Relaxed structures from a DFT study of S on W's site in free-standing monolayer WSSe (Janus 2H)

They can include metastable forms and reference structures, such as a clean host or a free molecule. Learned potentials proposed many of the starting structures, and made any amorphous part.

A slab (S37Se36W35, net moment 2 μB), relaxed in HSE06:
108
Lattice="19.3317 0 0 -9.6658 16.7417 0 0 0 19" pbc="T T F"
Se 6.446 7.43 7.85
Se 12.886 7.43 7.85
Se -3.226 7.452 7.843
Se 0 7.464 7.839
Se 3.227 7.452 7.843
Se -4.832 10.226 7.848
Se -1.611 10.239 7.841
Se 1.611 10.239 7.841
Se 4.833 10.226 7.848
Se 0 13.026 7.847
Se 3.182 1.853 7.915
Se 6.431 1.855 7.869
Se 9.666 1.857 7.858
Se 12.9 1.855 7.869
Se 16.15 1.853 7.914
Se 0 1.971 7.852
Se 4.829 4.64 7.86
Se 8.053 4.639 7.856
Se 11.279 4.639 7.856
Se 14.503 4.64 7.86
Se -1.615 4.69 7.852
Se 1.615 4.69 7.852
Se 9.666 7.428 7.851
Se 8.057 10.221 7.859
Se 11.275 10.221 7.859
Se -6.435 13.002 7.871
Se -3.217 13.016 7.855
Se 3.217 13.016 7.855
Se 6.435 13.002 7.871
Se 9.666 13.023 7.888
Se -7.998 15.803 7.91
Se -4.811 15.792 7.859
Se -1.608 15.813 7.859
Se 1.608 15.812 7.859
Se 4.811 15.792 7.858
Se 7.999 15.803 7.91
W -3.231 5.609 9.548
W 0 5.626 9.542
W 3.232 5.609 9.548
W 6.443 5.575 9.548
W 9.666 5.571 9.547
W 12.889 5.575 9.548
W -1.612 8.387 9.537
W 1.613 8.387 9.537
W 4.835 8.371 9.542
W 8.055 8.357 9.546
W 11.276 8.357 9.546
W 14.496 8.371 9.542
W -3.218 11.155 9.543
W 0 11.166 9.538
W 3.218 11.155 9.543
W -1.605 13.948 9.548
W 1.605 13.948 9.548
W 4.828 2.791 9.568
W 8.054 2.782 9.554
W 11.278 2.782 9.554
W 14.504 2.791 9.568
W -1.583 2.878 9.578
W 1.583 2.878 9.578
W 6.436 11.139 9.555
W 9.666 11.138 9.563
W 12.896 11.139 9.555
W -8.01 13.897 9.595
W -4.819 13.932 9.562
W 4.819 13.932 9.562
W 8.01 13.898 9.595
W -6.352 16.704 9.602
W -3.212 16.73 9.563
W 0 16.739 9.553
W 3.212 16.73 9.562
W 6.352 16.704 9.602
S 9.665 15.941 9.689
S 3.193 1.87 11.08
S 6.446 1.857 11.086
S 9.666 1.856 11.08
S 12.886 1.857 11.086
S 16.139 1.869 11.079
S 0 1.999 11.092
S 8.055 4.645 11.075
S 11.277 4.645 11.075
S -1.616 4.731 11.086
S 1.616 4.731 11.086
S 4.833 4.659 11.081
S 14.499 4.659 11.081
S 6.442 7.434 11.071
S 9.666 7.427 11.073
S 12.889 7.434 11.071
S -3.223 7.463 11.071
S 0 7.477 11.07
S 3.223 7.463 11.071
S -4.822 10.218 11.075
S -1.606 10.236 11.069
S 1.606 10.236 11.068
S 4.822 10.218 11.075
S 8.051 10.205 11.081
S 11.281 10.205 11.081
S -6.407 12.972 11.102
S -3.203 13.004 11.079
S 0 13.016 11.074
S 3.203 13.004 11.079
S 6.407 12.973 11.102
S 9.666 12.974 11.119
S -4.771 15.773 11.124
S -1.598 15.803 11.082
S 1.598 15.803 11.082
S 4.771 15.773 11.124
S -7.937 15.757 11.161
S 7.936 15.757 11.161

A slab (S37Se36W35), relaxed in HSE06:
108
Lattice="19.3317 0 0 -9.6658 16.7417 0 0 0 19" pbc="T T F"
Se 0 1.967 7.825
Se -1.621 4.689 7.846
Se 1.621 4.689 7.846
Se -3.227 7.453 7.842
Se 0 7.461 7.835
Se 3.227 7.453 7.842
Se -1.611 10.236 7.842
Se 1.611 10.236 7.842
Se 0 13.021 7.847
Se 3.204 1.852 7.904
Se 6.44 1.859 7.869
Se 9.666 1.863 7.858
Se 12.892 1.859 7.869
Se 16.128 1.851 7.905
Se 4.834 4.645 7.86
Se 8.056 4.647 7.857
Se 11.276 4.647 7.857
Se 14.498 4.645 7.86
Se 6.448 7.437 7.856
Se 9.666 7.437 7.861
Se 12.884 7.437 7.856
Se -4.833 10.227 7.856
Se 4.833 10.227 7.856
Se 8.06 10.231 7.876
Se 11.271 10.231 7.876
Se -6.429 13.002 7.879
Se -3.214 13.015 7.858
Se 3.214 13.015 7.858
Se 6.429 13.002 7.88
Se 9.666 13.036 7.926
Se -4.799 15.794 7.881
Se -1.601 15.811 7.853
Se 1.601 15.811 7.853
Se 4.799 15.794 7.882
Se -7.986 15.82 7.982
Se 7.986 15.82 7.982
W -3.232 5.611 9.546
W 0 5.621 9.533
W 3.232 5.611 9.546
W -4.832 8.37 9.546
W -1.611 8.383 9.536
W 1.611 8.383 9.536
W 4.832 8.37 9.546
W -3.213 11.153 9.547
W 0 11.161 9.539
W 3.213 11.153 9.547
W -1.601 13.948 9.548
W 1.601 13.948 9.548
W 4.83 2.794 9.567
W 8.056 2.79 9.554
W 11.275 2.79 9.554
W 14.502 2.794 9.567
W -1.588 2.853 9.554
W 1.588 2.853 9.553
W 6.446 5.578 9.551
W 9.666 5.576 9.552
W 12.886 5.578 9.551
W 8.054 8.363 9.557
W 11.278 8.363 9.557
W -6.431 11.142 9.568
W 6.431 11.142 9.568
W 9.666 11.142 9.585
W -7.973 13.9 9.626
W -4.808 13.925 9.572
W 4.808 13.924 9.572
W 7.973 13.9 9.626
W -6.352 16.732 9.621
W -3.19 16.734 9.562
W 0 16.739 9.551
W 3.19 16.734 9.563
W 6.352 16.732 9.621
S 9.666 15.867 9.693
S 0 1.912 10.976
S 3.207 1.885 11.091
S 6.453 1.861 11.085
S 9.666 1.86 11.079
S 12.879 1.861 11.085
S 16.125 1.884 11.091
S 8.056 4.649 11.079
S 11.276 4.649 11.079
S -1.616 4.714 11.072
S 1.616 4.714 11.072
S 4.833 4.663 11.079
S 14.499 4.663 11.079
S 6.44 7.435 11.077
S 9.666 7.431 11.081
S 12.892 7.435 11.077
S -3.218 7.459 11.073
S 0 7.466 11.067
S 3.218 7.459 11.073
S -4.814 10.214 11.082
S -1.603 10.23 11.071
S 1.603 10.23 11.071
S 4.814 10.214 11.082
S 8.047 10.208 11.096
S 11.285 10.208 11.096
S -6.381 12.963 11.128
S -3.192 13.001 11.085
S 0 13.013 11.074
S 3.192 13.001 11.085
S 6.381 12.963 11.128
S 9.666 12.984 11.137
S -4.748 15.781 11.114
S -1.588 15.803 11.084
S 1.588 15.803 11.084
S 4.748 15.781 11.114
S -7.873 15.759 11.175
S 7.873 15.759 11.175

A slab (S37Se36W35, charge +2), relaxed in HSE06:
108
Lattice="19.3317 0 0 -9.6658 16.7417 0 0 0 19" pbc="T T F"
Se 9.666 1.856 7.847
Se 0 2.04 7.816
Se 8.054 4.637 7.848
Se 11.278 4.637 7.848
Se -1.625 4.72 7.824
Se 1.625 4.72 7.824
Se 6.449 7.428 7.84
Se 9.666 7.423 7.842
Se 12.883 7.428 7.84
Se -3.233 7.456 7.834
Se 0 7.477 7.824
Se 3.234 7.457 7.834
Se -4.836 10.224 7.84
Se -1.613 10.243 7.829
Se 1.614 10.243 7.829
Se 4.837 10.225 7.84
Se 0 13.026 7.836
Se 3.173 1.834 7.924
Se 16.158 1.835 7.924
Se 6.428 1.856 7.867
Se 12.903 1.856 7.867
Se 4.831 4.636 7.85
Se 14.501 4.636 7.85
Se 8.059 10.215 7.859
Se 11.273 10.214 7.859
Se -6.443 12.999 7.878
Se -3.219 13.013 7.852
Se 3.22 13.013 7.853
Se 6.444 13 7.879
Se 9.666 13.012 7.9
Se -4.798 15.781 7.859
Se -1.607 15.813 7.854
Se 1.608 15.813 7.855
Se 4.798 15.781 7.859
Se -7.991 15.813 7.978
Se 7.992 15.815 7.979
W 9.666 0.002 9.548
W 8.057 2.78 9.548
W 11.275 2.78 9.549
W -3.238 5.606 9.539
W 0 5.632 9.523
W 3.238 5.606 9.539
W 6.441 5.573 9.542
W 9.666 5.569 9.541
W 12.891 5.573 9.542
W 8.057 8.349 9.543
W 11.275 8.348 9.543
W -1.614 8.391 9.526
W 1.614 8.391 9.526
W 4.841 8.37 9.536
W 14.491 8.37 9.535
W -3.221 11.15 9.538
W 0 11.166 9.529
W 3.221 11.15 9.538
W -1.602 13.946 9.543
W 1.602 13.946 9.544
W 4.823 2.794 9.567
W 14.509 2.794 9.567
W -1.573 2.93 9.564
W 1.572 2.929 9.563
W 6.436 11.132 9.557
W 9.666 11.126 9.571
W 12.896 11.131 9.556
W -4.82 13.929 9.566
W 4.821 13.929 9.567
W 8.021 13.875 9.623
W 11.313 13.874 9.622
W -6.329 16.679 9.622
W -3.215 16.733 9.561
W 3.215 16.733 9.562
W 6.328 16.68 9.623
S 9.666 15.926 9.717
S 0 1.994 11.025
S 3.178 1.858 11.074
S 6.446 1.864 11.085
S 9.666 1.856 11.081
S 12.885 1.864 11.086
S 16.154 1.858 11.074
S 8.055 4.644 11.069
S 11.277 4.644 11.069
S 4.835 4.659 11.081
S 14.496 4.659 11.081
S -1.615 4.756 11.084
S 1.616 4.755 11.084
S 6.443 7.429 11.069
S 9.666 7.419 11.072
S 12.889 7.429 11.069
S -3.224 7.465 11.061
S 0 7.48 11.057
S 3.225 7.465 11.061
S -4.821 10.21 11.075
S -1.606 10.235 11.062
S 1.606 10.235 11.062
S 4.821 10.211 11.075
S 8.048 10.19 11.084
S 11.284 10.19 11.084
S 9.667 12.945 11.149
S -6.402 12.955 11.115
S -3.198 12.997 11.077
S 0 13.013 11.072
S 3.199 12.997 11.077
S 6.403 12.956 11.115
S -4.747 15.76 11.135
S -1.596 15.805 11.077
S 1.595 15.805 11.078
S 4.747 15.761 11.135
S -7.893 15.743 11.184
S 7.894 15.745 11.183

A slab (S37Se36W35, charge -1, net moment 1 μB), relaxed in r2SCAN+rVV10:
108
Lattice="19.4011 0 0 -9.7005 16.8018 0 0 0 19" pbc="T T F"
Se -3.234 7.474 7.84
Se 0 7.48 7.838
Se 3.235 7.474 7.84
Se 6.469 7.464 7.849
Se 12.932 7.463 7.849
Se -4.847 10.262 7.847
Se -1.615 10.27 7.838
Se 1.615 10.27 7.838
Se 4.847 10.263 7.847
Se -3.224 13.062 7.848
Se 0 13.068 7.84
Se 3.225 13.062 7.848
Se -1.61 15.868 7.847
Se 1.61 15.868 7.847
Se 0 1.932 7.85
Se 3.209 1.869 7.893
Se 6.46 1.865 7.86
Se 9.701 1.867 7.851
Se 12.941 1.865 7.86
Se 16.193 1.869 7.893
Se -1.619 4.688 7.854
Se 1.619 4.688 7.854
Se 4.848 4.661 7.856
Se 8.083 4.663 7.851
Se 11.319 4.663 7.852
Se 14.553 4.661 7.856
Se 9.701 7.464 7.852
Se 8.087 10.269 7.861
Se 11.314 10.269 7.861
Se -6.449 13.05 7.862
Se 6.449 13.05 7.862
Se 9.701 13.087 7.898
Se -8.011 15.868 7.902
Se -4.824 15.854 7.858
Se 4.824 15.854 7.858
Se 8.01 15.868 7.902
W -3.238 5.628 9.549
W 0 5.634 9.544
W 3.239 5.628 9.548
W 6.468 5.599 9.548
W 9.701 5.596 9.548
W 12.933 5.599 9.548
W -4.848 8.401 9.544
W -1.617 8.413 9.538
W 1.617 8.413 9.538
W 4.848 8.4 9.544
W -3.224 11.196 9.543
W 0 11.202 9.537
W 3.224 11.196 9.543
W -1.607 13.998 9.544
W 1.607 13.998 9.544
W 0 16.798 9.547
W -1.598 2.848 9.569
W 1.598 2.848 9.569
W 4.848 2.802 9.562
W 8.084 2.797 9.55
W 11.317 2.797 9.55
W 14.553 2.802 9.563
W 8.083 8.396 9.55
W 11.318 8.396 9.55
W -6.454 11.184 9.557
W 6.454 11.184 9.558
W 9.701 11.189 9.569
W -8.003 13.968 9.595
W -4.827 13.981 9.559
W 4.827 13.981 9.56
W 8.003 13.968 9.596
W -6.378 16.796 9.596
W -3.211 16.789 9.556
W 3.211 16.789 9.556
W 6.378 16.796 9.597
S 9.7 15.947 9.667
S 3.222 1.887 11.089
S 6.474 1.862 11.083
S 9.701 1.864 11.078
S 12.928 1.862 11.083
S 16.18 1.887 11.089
S 0 1.953 11.062
S -1.622 4.723 11.083
S 1.622 4.723 11.083
S 4.851 4.677 11.08
S 8.084 4.665 11.078
S 11.317 4.665 11.078
S 14.55 4.677 11.08
S -3.231 7.485 11.077
S 0 7.494 11.075
S 3.231 7.485 11.077
S 6.464 7.465 11.076
S 9.701 7.461 11.078
S 12.937 7.465 11.076
S -4.834 10.256 11.079
S -1.61 10.27 11.073
S 1.61 10.27 11.073
S 4.834 10.256 11.079
S 8.079 10.254 11.088
S 11.322 10.254 11.087
S -6.414 13.023 11.11
S 6.415 13.023 11.111
S 9.701 13.047 11.112
S -3.208 13.052 11.081
S 0 13.061 11.074
S 3.208 13.052 11.081
S -4.783 15.839 11.112
S 4.782 15.839 11.112
S -1.6 15.859 11.081
S 1.6 15.859 11.082
S -7.93 15.828 11.162
S 7.929 15.829 11.162

A slab (S37Se36W35, charge -1, net moment 1 μB), relaxed in HSE06:
108
Lattice="19.3317 0 0 -9.6658 16.7417 0 0 0 19" pbc="T T F"
Se -3.223 7.447 7.847
Se 3.223 7.447 7.847
Se 0 7.453 7.845
Se -1.61 10.233 7.845
Se 1.61 10.233 7.845
Se 0 13.021 7.849
Se 0 1.927 7.858
Se 3.197 1.861 7.9
Se 6.437 1.857 7.868
Se 9.666 1.859 7.86
Se 12.895 1.857 7.868
Se 16.135 1.861 7.9
Se 4.831 4.644 7.863
Se 8.054 4.644 7.859
Se 11.278 4.644 7.859
Se 14.501 4.644 7.863
Se -1.613 4.671 7.859
Se 1.613 4.671 7.859
Se 6.446 7.435 7.856
Se 9.666 7.435 7.859
Se 12.886 7.435 7.856
Se -4.83 10.225 7.855
Se 4.83 10.225 7.854
Se 8.058 10.231 7.868
Se 11.273 10.231 7.868
Se -6.427 13.002 7.87
Se -3.214 13.016 7.857
Se 3.214 13.016 7.856
Se 6.427 13.003 7.87
Se 9.666 13.038 7.904
Se -7.994 15.81 7.918
Se -4.811 15.797 7.867
Se -1.605 15.81 7.856
Se 1.605 15.81 7.856
Se 4.811 15.797 7.867
Se 7.993 15.809 7.916
W 0 5.614 9.546
W -4.831 8.37 9.546
W -1.611 8.382 9.541
W 1.611 8.382 9.541
W 4.831 8.37 9.546
W -3.213 11.155 9.546
W 0 11.162 9.541
W 3.213 11.155 9.546
W -1.602 13.947 9.548
W 1.603 13.947 9.548
W -1.596 2.84 9.571
W 1.596 2.84 9.571
W 4.831 2.791 9.566
W 8.055 2.786 9.554
W 11.277 2.786 9.554
W 14.501 2.791 9.566
W -3.227 5.607 9.55
W 3.227 5.607 9.55
W 6.445 5.579 9.551
W 9.666 5.575 9.551
W 12.886 5.579 9.551
W 8.054 8.365 9.552
W 11.278 8.364 9.552
W -6.432 11.143 9.56
W 6.432 11.143 9.56
W 9.666 11.147 9.571
W -7.98 13.913 9.599
W -4.813 13.929 9.564
W 4.812 13.929 9.564
W 7.981 13.913 9.599
W -6.36 16.736 9.601
W -3.201 16.728 9.56
W 0 16.736 9.551
W 3.201 16.728 9.56
W 6.36 16.735 9.6
S 9.667 15.896 9.674
S 0 1.946 11.053
S 3.209 1.882 11.09
S 6.45 1.855 11.083
S 9.666 1.856 11.078
S 12.882 1.855 11.083
S 16.123 1.882 11.089
S 8.055 4.647 11.077
S 11.277 4.647 11.077
S -1.616 4.707 11.082
S 1.616 4.707 11.082
S 4.833 4.66 11.079
S 14.499 4.66 11.079
S 6.441 7.437 11.075
S 9.666 7.432 11.077
S 12.891 7.437 11.075
S -3.219 7.458 11.075
S 0 7.466 11.073
S 3.219 7.458 11.075
S -4.817 10.218 11.078
S -1.604 10.232 11.072
S 1.605 10.232 11.072
S 4.817 10.218 11.078
S 8.05 10.214 11.086
S 11.282 10.214 11.086
S -6.393 12.974 11.11
S -3.198 13.005 11.081
S 0 13.014 11.074
S 3.198 13.005 11.081
S 6.394 12.974 11.11
S 9.666 12.996 11.113
S -4.769 15.782 11.113
S -1.595 15.802 11.082
S 1.595 15.802 11.082
S 4.769 15.782 11.112
S -7.915 15.768 11.155
S 7.916 15.769 11.154

A slab (S37Se36W35, charge -2), relaxed in r2SCAN+rVV10:
108
Lattice="19.4011 0 0 -9.7005 16.8018 0 0 0 19" pbc="T T F"
Se 0 1.91 7.845
Se -3.231 7.469 7.848
Se 0 7.474 7.847
Se 3.232 7.469 7.848
Se -1.615 10.268 7.844
Se 1.615 10.268 7.844
Se 0 13.067 7.844
Se -4.832 15.857 7.849
Se 4.831 15.857 7.849
Se 3.207 1.871 7.893
Se 6.459 1.864 7.862
Se 9.701 1.866 7.855
Se 12.942 1.864 7.862
Se 16.195 1.871 7.894
Se -1.611 4.668 7.868
Se 1.611 4.668 7.867
Se 4.845 4.66 7.862
Se 8.082 4.663 7.857
Se 11.32 4.663 7.857
Se 14.556 4.66 7.863
Se 6.468 7.466 7.855
Se 9.701 7.468 7.857
Se 12.933 7.466 7.855
Se -4.847 10.265 7.853
Se 4.847 10.265 7.853
Se 8.087 10.277 7.866
Se 11.314 10.277 7.866
Se -6.45 13.056 7.864
Se -3.226 13.065 7.851
Se 3.226 13.065 7.852
Se 6.45 13.057 7.864
Se 9.701 13.103 7.899
Se -8.018 15.871 7.873
Se -1.613 15.867 7.852
Se 1.612 15.867 7.852
Se 8.02 15.873 7.877
W -4.847 8.401 9.55
W -1.616 8.412 9.546
W 1.616 8.412 9.546
W 4.847 8.401 9.55
W -3.223 11.199 9.548
W 0 11.202 9.543
W 3.224 11.199 9.548
W -1.607 13.997 9.547
W 1.607 13.997 9.547
W -1.608 2.828 9.58
W 1.609 2.828 9.579
W 4.849 2.798 9.566
W 8.084 2.796 9.553
W 11.317 2.796 9.554
W 14.552 2.798 9.566
W -3.232 5.623 9.555
W 0 5.63 9.556
W 3.232 5.623 9.555
W 6.468 5.602 9.552
W 9.701 5.598 9.552
W 12.933 5.602 9.553
W 8.083 8.402 9.554
W 11.318 8.402 9.554
W -6.454 11.191 9.561
W 6.454 11.191 9.561
W 9.701 11.2 9.569
W -8.003 13.988 9.587
W -4.828 13.99 9.56
W 4.828 13.99 9.56
W 8.003 13.987 9.588
W -6.372 16.797 9.592
W -3.22 16.783 9.558
W 0 16.796 9.551
W 3.219 16.783 9.558
W 6.371 16.797 9.593
S 9.703 15.977 9.713
S 3.227 1.886 11.093
S 6.474 1.858 11.084
S 9.7 1.862 11.081
S 12.927 1.858 11.084
S 16.175 1.886 11.093
S 0 1.955 11.107
S -1.619 4.708 11.089
S 1.619 4.707 11.089
S 4.851 4.675 11.083
S 8.084 4.664 11.08
S 11.317 4.665 11.08
S 14.55 4.675 11.083
S -3.229 7.482 11.082
S 0 7.493 11.084
S 3.229 7.482 11.082
S 6.464 7.468 11.08
S 9.701 7.465 11.081
S 12.937 7.468 11.08
S -4.834 10.26 11.082
S -1.61 10.271 11.078
S 1.61 10.271 11.078
S 4.835 10.26 11.082
S 8.08 10.262 11.089
S 11.321 10.262 11.089
S -6.419 13.035 11.108
S 6.419 13.035 11.108
S -3.211 13.057 11.084
S 0 13.062 11.079
S 3.211 13.057 11.084
S 9.701 13.063 11.106
S -4.789 15.84 11.122
S 4.788 15.84 11.122
S -1.603 15.858 11.083
S 1.602 15.858 11.083
S -7.941 15.85 11.156
S 7.943 15.853 11.153

A slab (S37Se36W35, charge -2), relaxed in r2SCAN+rVV10:
108
Lattice="19.4011 0 0 -9.7005 16.8018 0 0 0 19" pbc="T T F"
Se -7.778 15.691 7.56
Se -1.606 10.258 7.844
Se 1.62 10.265 7.842
Se -3.196 13.046 7.838
Se 0.013 13.063 7.844
Se 3.146 1.824 7.947
Se 16.198 1.849 7.919
Se 6.442 1.863 7.876
Se 9.699 1.871 7.867
Se 12.948 1.868 7.877
Se 4.834 4.642 7.881
Se -1.614 4.658 7.889
Se 1.613 4.701 7.861
Se 8.078 4.664 7.87
Se 11.318 4.667 7.868
Se 14.556 4.654 7.878
Se -3.231 7.459 7.853
Se -0.002 7.472 7.853
Se 3.237 7.472 7.854
Se 6.472 7.465 7.865
Se 9.7 7.474 7.871
Se 12.929 7.466 7.868
Se -4.837 10.251 7.856
Se 4.848 10.262 7.854
Se 8.098 10.294 7.882
Se 11.308 10.291 7.877
Se -6.422 13.03 7.885
Se 3.228 13.067 7.852
Se 6.435 13.054 7.862
Se 9.693 13.165 7.949
Se -4.795 15.848 7.884
Se -1.596 15.865 7.855
Se 1.625 15.87 7.852
Se 4.86 15.87 7.889
Se 0.012 1.87 7.961
Se 8.086 15.855 7.961
W -1.616 8.406 9.55
W 1.616 8.412 9.548
W -3.21 11.189 9.548
W 0.007 11.196 9.542
W 3.223 11.195 9.548
W -1.595 13.986 9.548
W 1.612 13.997 9.549
W -1.629 2.828 9.623
W 4.832 2.777 9.585
W 8.074 2.795 9.566
W 11.316 2.801 9.565
W 14.558 2.796 9.587
W 1.55 2.908 9.606
W -3.233 5.623 9.568
W 0.007 5.637 9.569
W 3.231 5.627 9.566
W 6.46 5.597 9.564
W 9.7 5.601 9.564
W 12.933 5.6 9.565
W -4.838 8.394 9.557
W 4.847 8.402 9.555
W 8.083 8.408 9.564
W 11.317 8.411 9.567
W -6.44 11.159 9.575
W 6.442 11.189 9.566
W 9.711 11.228 9.586
W -4.776 13.958 9.556
W 4.822 13.977 9.568
W 7.956 14.005 9.607
W -7.953 14.061 9.593
W -6.454 16.659 9.592
W -3.184 16.799 9.574
W 0.012 16.794 9.555
W 3.214 16.79 9.567
W 6.437 16.797 9.623
S -8.909 16.343 9.862
S 3.168 1.827 11.07
S 6.464 1.862 11.106
S 9.699 1.862 11.088
S 12.924 1.861 11.097
S 16.163 1.869 11.138
S 0.002 1.994 11.136
S -1.624 4.726 11.112
S 4.84 4.661 11.093
S 8.08 4.666 11.091
S 11.315 4.668 11.093
S 14.551 4.678 11.098
S 1.621 4.758 11.127
S -3.227 7.48 11.093
S 0 7.5 11.09
S 3.232 7.49 11.087
S 6.464 7.469 11.088
S 9.699 7.47 11.091
S 12.937 7.47 11.089
S -4.815 10.245 11.091
S -1.6 10.265 11.08
S 1.613 10.269 11.081
S 4.829 10.257 11.087
S 8.083 10.279 11.093
S 11.32 10.273 11.107
S -6.38 13.008 11.09
S -3.18 13.037 11.096
S 6.39 13.018 11.128
S 0.01 13.055 11.079
S 3.204 13.051 11.089
S 9.702 13.145 11.072
S -4.755 15.823 11.089
S -1.58 15.849 11.09
S 4.795 15.845 11.111
S 7.974 15.802 11.137
S 1.608 15.855 11.092
S -7.742 15.671 11.44

A slab (S37Se36W35, charge -2, net moment 2 μB), relaxed in r2SCAN+rVV10:
108
Lattice="19.4011 0 0 -9.7005 16.8018 0 0 0 19" pbc="T T F"
Se 0 1.916 7.836
Se 6.461 1.868 7.841
Se 9.7 1.872 7.83
Se 12.94 1.868 7.84
Se -1.617 4.682 7.833
Se 1.618 4.682 7.833
Se 4.849 4.662 7.839
Se 8.083 4.668 7.834
Se 11.318 4.668 7.834
Se 14.552 4.662 7.838
Se -3.234 7.47 7.82
Se 0 7.474 7.817
Se 3.234 7.47 7.82
Se 6.47 7.468 7.834
Se 9.7 7.472 7.84
Se 12.931 7.469 7.834
Se -4.845 10.262 7.828
Se -1.614 10.265 7.814
Se 1.615 10.265 7.814
Se 4.846 10.262 7.828
Se 11.312 10.281 7.85
Se -6.44 13.05 7.837
Se 6.441 13.049 7.838
Se -3.219 13.059 7.824
Se 0 13.062 7.815
Se 3.22 13.059 7.824
Se -4.815 15.852 7.838
Se -1.607 15.867 7.822
Se 1.606 15.867 7.822
Se 4.815 15.852 7.837
Se 3.209 1.862 7.884
Se 16.191 1.863 7.882
Se 8.089 10.281 7.85
Se 9.701 13.1 7.897
Se -7.971 15.869 7.866
Se 7.972 15.869 7.867
W 4.852 2.803 9.546
W 8.085 2.801 9.531
W 11.316 2.801 9.53
W 14.549 2.804 9.544
W -3.236 5.626 9.529
W 0 5.632 9.524
W 3.236 5.626 9.53
W 6.468 5.602 9.531
W 9.701 5.599 9.531
W 12.933 5.602 9.53
W -4.842 8.4 9.525
W -1.616 8.41 9.516
W 1.616 8.41 9.516
W 4.842 8.4 9.525
W 8.081 8.405 9.536
W 11.32 8.405 9.535
W -6.444 11.186 9.542
W -3.218 11.193 9.52
W 0 11.196 9.513
W 3.219 11.193 9.52
W 6.445 11.187 9.542
W -4.815 13.975 9.539
W -1.602 13.995 9.519
W 1.602 13.995 9.519
W 4.815 13.975 9.539
W -3.201 16.787 9.534
W 0 16.799 9.523
W 3.201 16.788 9.533
W -1.595 2.85 9.552
W 1.594 2.851 9.553
W 9.701 11.197 9.558
W -7.955 13.987 9.587
W 7.956 13.987 9.587
S 9.701 15.797 9.645
W -6.363 16.784 9.584
W 6.363 16.786 9.584
S 0 1.933 11.03
S 0 13.056 11.049
S 3.222 1.884 11.067
S 6.478 1.861 11.063
S 9.701 1.864 11.056
S 12.924 1.862 11.062
S 16.178 1.884 11.067
S -1.62 4.723 11.066
S 1.62 4.723 11.067
S 4.85 4.678 11.062
S 8.084 4.667 11.059
S 11.317 4.667 11.059
S 14.551 4.679 11.061
S -3.227 7.483 11.057
S 0 7.492 11.053
S 3.227 7.483 11.057
S 6.461 7.468 11.058
S 9.701 7.466 11.06
S 12.94 7.469 11.057
S -4.825 10.254 11.06
S -1.607 10.266 11.05
S 1.607 10.266 11.05
S 4.825 10.254 11.06
S 8.075 10.263 11.072
S 11.326 10.263 11.072
S -6.389 13.017 11.106
S -3.197 13.048 11.06
S 3.197 13.048 11.06
S 6.39 13.017 11.107
S 9.701 13.061 11.091
S -4.761 15.831 11.092
S 4.762 15.832 11.091
S -1.593 15.856 11.058
S 1.593 15.856 11.058
S -7.86 15.821 11.186
S 7.859 15.823 11.186

A slab (S37Se36W35, charge -2), relaxed in HSE06:
108
Lattice="19.3317 0 0 -9.6658 16.7417 0 0 0 19" pbc="T T F"
Se -7.746 15.633 7.576
Se -3.222 7.433 7.85
Se -1.602 10.222 7.841
Se 1.613 10.23 7.838
Se -3.184 13 7.836
Se 0.012 13.018 7.841
Se 16.132 1.848 7.915
Se 6.415 1.858 7.875
Se 9.66 1.866 7.865
Se 12.896 1.864 7.877
Se -1.612 4.638 7.89
Se 4.814 4.625 7.88
Se 8.046 4.649 7.868
Se 14.499 4.641 7.877
Se 1.603 4.686 7.86
Se 11.273 4.652 7.865
Se -0.005 7.445 7.85
Se 3.223 7.446 7.851
Se 6.446 7.439 7.862
Se 9.663 7.449 7.867
Se 12.879 7.442 7.865
Se -4.822 10.215 7.854
Se 4.829 10.227 7.851
Se 8.067 10.26 7.88
Se 11.264 10.257 7.875
Se -6.399 12.985 7.885
Se 3.215 13.023 7.85
Se 6.409 13.009 7.86
Se -4.779 15.791 7.885
Se -1.592 15.81 7.854
Se 1.618 15.816 7.85
Se 4.843 15.818 7.89
Se 3.127 1.819 7.952
Se 0.009 1.861 7.967
Se 9.654 13.124 7.951
Se 8.058 15.802 7.966
W -4.823 8.365 9.549
W -1.613 8.377 9.542
W 1.608 8.384 9.54
W 4.828 8.374 9.547
W -3.199 11.15 9.541
W 0.006 11.157 9.534
W 3.209 11.157 9.54
W -1.59 13.937 9.541
W 1.604 13.949 9.542
W 0.01 16.736 9.549
W 6.492 -0.001 9.569
W 16.076 0.009 9.618
W 4.811 2.768 9.581
W 8.042 2.787 9.56
W 11.271 2.794 9.559
W 14.499 2.79 9.581
W 17.696 2.815 9.619
W 1.539 2.904 9.604
W -3.225 5.604 9.562
W 0.004 5.619 9.563
W 3.218 5.608 9.559
W 6.435 5.579 9.557
W 9.661 5.583 9.556
W 12.881 5.584 9.558
W 8.052 8.38 9.556
W 11.273 8.384 9.559
W -6.419 11.12 9.568
W 6.417 11.151 9.559
W 9.674 11.191 9.581
W -4.756 13.907 9.551
W 4.802 13.929 9.563
W -7.924 14.006 9.592
W 7.921 13.957 9.603
W -6.425 16.6 9.593
W 3.2 16.733 9.562
S -8.869 16.283 9.88
S 3.151 1.825 11.064
S 6.439 1.857 11.097
S 9.661 1.857 11.078
S 12.872 1.857 11.088
S 16.094 1.869 11.133
S 0.001 1.993 11.129
S 4.821 4.647 11.083
S -1.622 4.709 11.102
S 1.613 4.748 11.119
S 8.048 4.652 11.08
S 11.27 4.654 11.083
S 14.493 4.666 11.088
S 6.438 7.444 11.077
S 9.661 7.446 11.08
S 12.887 7.447 11.077
S -3.217 7.455 11.082
S -0.003 7.476 11.079
S 3.218 7.466 11.076
S -4.799 10.209 11.08
S -1.596 10.229 11.068
S 1.605 10.234 11.07
S 4.809 10.222 11.076
S 8.052 10.243 11.083
S 11.277 10.237 11.097
S -6.352 12.959 11.082
S -3.167 12.989 11.086
S 0.009 13.009 11.068
S 3.19 13.006 11.079
S 6.361 12.971 11.119
S 9.661 13.1 11.063
S 7.941 15.745 11.127
S -4.732 15.763 11.083
S -1.574 15.793 11.08
S 1.601 15.8 11.083
S 4.777 15.792 11.102
S -7.705 15.609 11.424
